Relaxed structures: F-43m BAs(111)B on P42/mnm TiO2(110)

8 cells of BAs(111)B on 4 of TiO2(110), with [10-1] along [1-10]; the film is strained by +1.0% and −4.0% in the plane and +0.5% along its normal. The learned potential PET-MAD placed the film on the substrate, for up to three pairs of terminations. DFT then relaxed up to 6 Å on each side of the interface, with the rest of the substrate held and the rest of the film rigid, and the same atoms of each slab alone.

The strained slab of F-43m BAs(111)B alone (64 As and 64 B atoms), relaxed in r2SCAN+rVV10:
128
Lattice="0 6.4877 0 -11.8296 0 0 0 0 33.6" pbc="T T F"
B -8.478 3.249 6.604
B -2.563 3.249 6.604
As -10.475 0.005 7.074
As -4.56 0.005 7.075
As -7.488 1.644 7.341
As -1.573 1.644 7.341
As -7.488 4.854 7.341
As -1.573 4.854 7.341
As -10.37 3.249 7.36
As -4.455 3.249 7.36
B -8.592 0.005 7.978
B -2.676 0.005 7.978
B -11.383 1.598 7.991
B -5.468 1.599 7.991
B -11.383 4.899 7.991
B -5.468 4.899 7.991
B -8.461 3.249 8.332
B -2.546 3.249 8.331
As -8.495 0.005 10.086
As -2.58 0.005 10.086
As -11.444 1.628 10.094
As -5.529 1.628 10.094
As -11.444 4.87 10.094
As -5.529 4.87 10.094
As -8.482 3.249 10.278
As -2.567 3.249 10.278
B -6.542 0.006 10.805
B -0.627 0.005 10.805
B -9.508 1.604 10.842
B -3.593 1.605 10.843
B -6.508 3.249 10.849
B -0.594 3.249 10.849
B -9.508 4.894 10.842
B -3.593 4.894 10.842
As -6.543 0.006 12.902
As -0.628 0.006 12.902
As -9.5 1.628 12.902
As -3.585 1.628 12.902
As -6.543 3.25 12.902
As -0.628 3.25 12.902
As -9.5 4.872 12.902
As -3.585 4.872 12.902
B -10.505 0.007 13.607
B -4.59 0.007 13.607
B -7.547 1.629 13.607
B -1.632 1.629 13.607
B -10.505 3.251 13.607
B -4.59 3.251 13.607
B -7.547 4.873 13.607
B -1.632 4.873 13.607
As -10.486 0.006 15.675
As -4.571 0.006 15.675
As -7.528 1.628 15.675
As -1.613 1.628 15.675
As -10.486 3.25 15.675
As -4.571 3.25 15.675
As -7.528 4.872 15.675
As -1.613 4.872 15.675
B -8.533 0.007 16.38
B -2.618 0.007 16.38
B -11.491 1.629 16.38
B -5.576 1.629 16.38
B -8.533 3.251 16.38
B -2.618 3.251 16.38
B -11.491 4.873 16.38
B -5.576 4.873 16.38
As -8.514 0.006 18.448
As -2.599 0.006 18.448
As -11.472 1.628 18.448
As -5.557 1.628 18.448
As -8.514 3.25 18.448
As -2.599 3.25 18.448
As -11.472 4.872 18.448
As -5.557 4.872 18.448
B -6.561 0.007 19.153
B -0.647 0.007 19.153
B -9.519 1.629 19.153
B -3.604 1.629 19.153
B -6.561 3.251 19.153
B -0.647 3.251 19.153
B -9.519 4.873 19.153
B -3.604 4.873 19.153
As -6.543 0.006 21.221
As -0.628 0.006 21.221
As -9.5 1.628 21.221
As -3.585 1.628 21.221
As -6.543 3.25 21.221
As -0.628 3.25 21.221
As -9.5 4.872 21.221
As -3.585 4.872 21.221
B -10.505 0.007 21.926
B -4.59 0.007 21.926
B -7.547 1.629 21.926
B -1.632 1.629 21.926
B -10.505 3.251 21.926
B -4.59 3.251 21.926
B -7.547 4.873 21.926
B -1.632 4.873 21.926
As -10.508 0.018 23.981
As -4.593 0.003 23.981
As -7.551 1.633 23.973
As -1.642 1.632 23.998
As -10.508 3.247 23.981
As -4.593 3.261 23.981
As -7.557 4.876 23.998
As -1.636 4.877 23.973
B -5.6 1.632 24.64
B -11.515 4.876 24.64
B -8.566 0.023 24.694
B -11.517 1.632 24.699
B -8.566 3.242 24.694
B -2.651 3.267 24.694
B -5.602 4.875 24.699
B -2.651 6.486 24.694
As -8.615 0.161 26.826
As -5.608 1.636 26.788
As -8.619 3.103 26.826
As -2.7 3.405 26.826
As -11.523 4.88 26.788
As -2.704 6.347 26.826
As -11.392 1.634 26.863
As -5.478 4.878 26.863
B -0.738 0.076 26.993
B -3.593 1.634 27.016
B -0.735 3.193 26.992
B -6.652 3.32 26.993
B -9.508 4.878 27.016
B -6.65 6.437 26.992

The interface (64 As, 64 B, 96 O and 48 Ti atoms), relaxed in r2SCAN+rVV10:
272
Lattice="0 6.4877 0 -11.8296 0 0 0 0 56" pbc="T T F"
O -11.819 6.484 6.854
O -8.862 6.484 6.854
O -5.905 6.484 6.854
O -2.947 6.484 6.854
Ti -10.333 0.003 7.916
Ti -7.375 0.003 7.916
Ti -4.418 0.003 7.916
Ti -1.461 0.003 7.916
O -10.346 2.026 7.982
O -7.389 2.026 7.982
O -4.431 2.026 7.982
O -1.474 2.026 7.982
O -10.345 4.46 7.988
O -7.387 4.46 7.988
O -4.43 4.46 7.988
O -1.473 4.46 7.988
Ti -11.826 3.245 8.31
Ti -8.869 3.245 8.31
Ti -5.911 3.245 8.31
Ti -2.954 3.245 8.31
O -8.872 0.003 9.393
O -5.915 0.003 9.393
O -2.957 0.003 9.393
O 0 0.003 9.393
O -8.872 3.242 10.107
O -5.915 3.242 10.107
O -2.957 3.242 10.107
O 0 3.242 10.107
Ti -11.818 6.487 11.245
Ti -8.861 6.487 11.245
Ti -5.903 6.487 11.245
Ti -2.946 6.487 11.245
O -10.351 1.298 11.354
O -7.394 1.298 11.354
O -4.436 1.298 11.354
O -1.479 1.298 11.354
O -10.352 5.187 11.354
O -7.394 5.187 11.354
O -4.437 5.187 11.354
O -1.48 5.187 11.354
Ti -10.351 3.243 11.465
Ti -7.394 3.243 11.465
Ti -4.437 3.243 11.465
Ti -1.479 3.243 11.465
O -8.872 3.244 12.641
O -5.915 3.244 12.641
O -2.957 3.244 12.641
O 0 3.244 12.641
O -8.872 0 13.345
O -5.915 0 13.345
O -2.957 0 13.345
O 0 0 13.345
Ti -10.351 0 14.615
Ti -7.394 0 14.615
Ti -4.436 0 14.615
Ti -1.479 0 14.615
O -10.351 1.974 14.615
O -7.394 1.974 14.615
O -4.436 1.974 14.615
O -1.479 1.974 14.615
Ti -8.872 3.244 14.615
Ti -5.915 3.244 14.615
Ti -2.957 3.244 14.615
Ti 0 3.244 14.615
O -10.351 4.514 14.615
O -7.394 4.514 14.615
O -4.436 4.514 14.615
O -1.479 4.514 14.615
O -8.872 0 15.885
O -5.915 0 15.885
O -2.957 0 15.885
O 0 0 15.885
O -8.872 3.244 16.589
O -5.915 3.244 16.589
O -2.957 3.244 16.589
O 0 3.244 16.589
Ti -8.872 0 17.859
Ti -5.915 0 17.859
Ti -2.957 0 17.859
Ti 0 0 17.859
O -10.351 1.27 17.859
O -7.394 1.27 17.859
O -4.436 1.27 17.859
O -1.479 1.27 17.859
Ti -10.351 3.244 17.859
Ti -7.394 3.244 17.859
Ti -4.436 3.244 17.859
Ti -1.479 3.244 17.859
O -10.351 5.218 17.859
O -7.394 5.218 17.859
O -4.436 5.218 17.859
O -1.479 5.218 17.859
O -8.872 3.244 19.129
O -5.915 3.244 19.129
O -2.957 3.244 19.129
O 0 3.244 19.129
O -8.872 0 19.833
O -5.915 0 19.833
O -2.957 0 19.833
O 0 0 19.833
Ti -4.443 0.001 21.066
Ti -1.468 0.007 21.064
O -10.345 1.96 21.103
O -7.398 1.959 21.111
O -4.433 1.969 21.096
O -1.484 1.971 21.099
Ti -8.871 3.233 21.062
Ti -2.958 3.25 21.062
O -10.348 4.518 21.095
O -7.399 4.517 21.098
O -4.432 4.527 21.102
O -1.486 4.528 21.111
Ti -10.358 6.478 21.065
Ti -7.383 6.473 21.064
Ti -11.826 3.243 21.167
Ti -5.911 3.236 21.167
O -2.961 0.041 22.399
O 0 0.004 22.389
O -8.876 6.446 22.399
O -5.915 6.481 22.389
O -8.885 3.229 23.046
O -2.971 3.257 23.046
O -11.822 3.239 23.074
O -5.907 3.247 23.074
Ti -2.952 0.129 24.247
Ti -8.867 6.358 24.246
Ti -5.91 0.037 24.3
Ti -7.453 3.187 24.332
Ti -1.538 3.3 24.332
Ti -11.824 6.45 24.3
O -7.43 1.201 24.428
O -4.473 1.299 24.399
O -1.45 1.297 24.407
Ti -10.28 3.139 24.399
Ti -4.365 3.348 24.4
O -10.387 5.187 24.4
O -7.366 5.189 24.408
O -1.515 5.285 24.428
O -10.322 1.193 24.473
O -4.406 5.293 24.473
O -8.853 3.143 25.52
O -2.938 3.342 25.521
O -5.93 3.224 25.657
O -0.015 3.262 25.656
As -0.05 0.077 27.152
As -2.962 1.34 27.204
As -8.877 5.144 27.205
As -5.965 6.406 27.152
As -0.063 3.174 27.463
As -5.978 3.309 27.463
B -1.114 1.536 28.114
B -7.029 4.947 28.114
B -6.082 1.534 28.346
B -4.351 2.453 28.296
B -10.266 4.031 28.296
B -0.167 4.949 28.346
B -4.453 0.591 28.37
B -10.368 5.892 28.372
As -1.042 1.616 30.192
As -4 3.176 30.227
As -9.915 3.306 30.227
As -6.956 4.867 30.191
As -4.035 0 30.276
As -6.89 1.605 30.254
As -0.974 4.878 30.255
As -9.95 6.484 30.277
B -10.926 1.651 30.91
B -7.948 3.24 30.896
B -2.034 3.244 30.896
B -5.011 4.832 30.91
B -7.962 6.485 30.911
B -2.048 6.484 30.911
B -4.99 1.605 31.062
B -10.904 4.877 31.063
As -10.923 1.619 33.02
As -5.008 1.619 33.02
As -7.966 3.241 33.02
As -2.051 3.241 33.02
As -10.923 4.863 33.02
As -5.008 4.863 33.02
As -7.966 6.485 33.02
As -2.051 6.485 33.02
B -8.971 1.619 33.725
B -3.056 1.619 33.725
B -6.013 3.241 33.725
B -0.099 3.241 33.725
B -8.971 4.863 33.725
B -3.056 4.863 33.725
B -6.013 6.485 33.725
B -0.099 6.485 33.725
As -8.952 1.619 35.793
As -3.037 1.619 35.793
As -5.994 3.241 35.793
As -0.079 3.241 35.793
As -8.952 4.863 35.793
As -3.037 4.863 35.793
As -5.994 6.485 35.793
As -0.079 6.485 35.793
B -6.999 1.619 36.498
B -1.084 1.619 36.498
B -9.956 3.241 36.498
B -4.042 3.241 36.498
B -6.999 4.863 36.498
B -1.084 4.863 36.498
B -9.956 6.485 36.498
B -4.042 6.485 36.498
As -6.98 1.619 38.566
As -1.065 1.619 38.566
As -9.937 3.241 38.566
As -4.023 3.241 38.566
As -6.98 4.863 38.566
As -1.065 4.863 38.566
As -9.937 6.485 38.566
As -4.023 6.485 38.566
B -10.942 1.619 39.27
B -5.027 1.619 39.27
B -7.985 3.241 39.27
B -2.07 3.241 39.27
B -10.942 4.863 39.27
B -5.027 4.863 39.27
B -7.985 6.485 39.27
B -2.07 6.485 39.27
As -10.923 1.619 41.338
As -5.008 1.619 41.338
As -7.966 3.241 41.338
As -2.051 3.241 41.338
As -10.923 4.863 41.338
As -5.008 4.863 41.338
As -7.966 6.485 41.338
As -2.051 6.485 41.338
B -8.971 1.619 42.043
B -3.056 1.619 42.043
B -6.013 3.241 42.043
B -0.099 3.241 42.043
B -8.971 4.863 42.043
B -3.056 4.863 42.043
B -6.013 6.485 42.043
B -0.099 6.485 42.043
As -6.06 0 44.098
As -0.1 0 44.149
As -8.961 1.593 44.095
As -3.047 1.651 44.097
As -6.015 3.244 44.149
As -0.145 3.244 44.098
As -3.046 4.837 44.095
As -8.962 4.895 44.097
B -9.995 3.242 44.542
B -4.08 6.486 44.542
B -9.997 0.001 44.877
B -7.023 1.638 44.875
B -1.108 1.605 44.875
B -4.082 3.244 44.877
B -7.023 4.849 44.875
B -1.108 4.881 44.875
As -4.088 0.003 46.488
As -10.002 3.246 46.488
As -10.008 0.005 47.087
As -1.11 1.594 47.093
As -7.024 1.659 47.091
As -4.093 3.249 47.087
As -7.025 4.837 47.093
As -1.109 4.903 47.091
B -8.04 0.004 47.286
B -2.125 3.248 47.286
B -2.382 0.003 47.601
B -4.957 1.435 47.609
B -10.873 1.814 47.613
B -8.297 3.247 47.601
B -10.872 4.679 47.609
B -4.958 5.058 47.613
As -4.098 0.004 49.132
As -10.013 3.248 49.132

The strained slab of F-43m BAs(111)B alone (64 As and 64 B atoms), relaxed in r2SCAN+rVV10:
128
Lattice="0 6.4877 0 -11.8296 0 0 0 0 35.84" pbc="T T F"
As -0.108 0.031 6.852
As -3.03 1.616 6.88
As -0.108 3.202 6.852
As -6.023 3.275 6.853
As -8.944 4.861 6.88
As -6.023 6.446 6.851
B -1.121 1.617 7.878
B -7.035 4.861 7.878
B -4.492 0.731 8.145
B -4.492 2.5 8.146
B -10.407 3.976 8.145
B -10.407 5.745 8.146
B -6.02 1.616 8.175
B -0.106 4.86 8.175
As -1.079 1.617 9.942
As -6.995 4.86 9.942
As -4.047 0.026 10.033
As -6.909 1.618 10.04
As -4.049 3.208 10.033
As -9.964 3.27 10.033
As -0.994 4.86 10.04
As -9.962 6.451 10.033
B -10.969 1.616 10.687
B -7.982 3.241 10.686
B -2.067 3.235 10.685
B -5.055 4.862 10.687
B -7.981 6.479 10.685
B -2.066 6.486 10.685
B -5.015 1.616 10.855
B -10.93 4.861 10.855
As -10.951 1.617 12.802
As -5.036 1.617 12.802
As -7.994 3.239 12.802
As -2.079 3.239 12.802
As -10.951 4.861 12.802
As -5.036 4.861 12.802
As -7.994 6.483 12.802
As -2.079 6.483 12.802
B -8.998 1.618 13.507
B -3.084 1.618 13.507
B -6.041 3.24 13.507
B -0.126 3.24 13.507
B -8.998 4.862 13.507
B -3.084 4.862 13.507
B -6.041 6.483 13.507
B -0.126 6.483 13.507
As -8.979 1.617 15.575
As -3.065 1.617 15.575
As -6.022 3.239 15.575
As -0.107 3.239 15.575
As -8.979 4.861 15.575
As -3.065 4.861 15.575
As -6.022 6.483 15.575
As -0.107 6.483 15.575
B -7.027 1.618 16.28
B -1.112 1.618 16.28
B -9.984 3.24 16.28
B -4.069 3.24 16.28
B -7.027 4.862 16.28
B -1.112 4.862 16.28
B -9.984 6.483 16.28
B -4.069 6.483 16.28
As -7.008 1.617 18.348
As -1.093 1.617 18.348
As -9.965 3.239 18.348
As -4.05 3.239 18.348
As -7.008 4.861 18.348
As -1.093 4.861 18.348
As -9.965 6.483 18.348
As -4.05 6.483 18.348
B -10.97 1.618 19.053
B -5.055 1.618 19.053
B -8.013 3.24 19.053
B -2.098 3.24 19.053
B -10.97 4.862 19.053
B -5.055 4.862 19.053
B -8.013 6.483 19.053
B -2.098 6.483 19.053
As -10.951 1.617 21.121
As -5.036 1.617 21.121
As -7.994 3.239 21.121
As -2.079 3.239 21.121
As -10.951 4.861 21.121
As -5.036 4.861 21.121
As -7.994 6.483 21.121
As -2.079 6.483 21.121
B -8.998 1.618 21.826
B -3.084 1.618 21.826
B -6.041 3.24 21.826
B -0.126 3.24 21.826
B -8.998 4.862 21.826
B -3.084 4.862 21.826
B -6.041 6.483 21.826
B -0.126 6.483 21.826
As -8.989 1.591 23.878
As -3.075 1.649 23.879
As -6.043 3.242 23.931
As -0.173 3.242 23.881
As -3.074 4.835 23.878
As -8.99 4.893 23.879
As -6.087 6.486 23.881
As -0.128 6.486 23.931
B -10.022 3.24 24.325
B -4.108 6.484 24.325
B -7.05 1.636 24.658
B -1.136 1.603 24.658
B -4.11 3.243 24.66
B -7.05 4.847 24.658
B -1.136 4.88 24.658
B -10.025 6.486 24.66
As -4.115 0.001 26.271
As -10.03 3.244 26.271
As -10.036 0.003 26.869
As -1.138 1.592 26.875
As -7.051 1.658 26.874
As -4.121 3.247 26.869
As -7.053 4.836 26.875
As -1.137 4.902 26.874
B -8.068 0.002 27.069
B -2.153 3.246 27.069
B -2.41 0.001 27.384
B -4.985 1.433 27.391
B -10.901 1.812 27.395
B -8.325 3.245 27.384
B -10.9 4.677 27.391
B -4.986 5.056 27.395
As -4.126 0.002 28.915
As -10.041 3.246 28.915
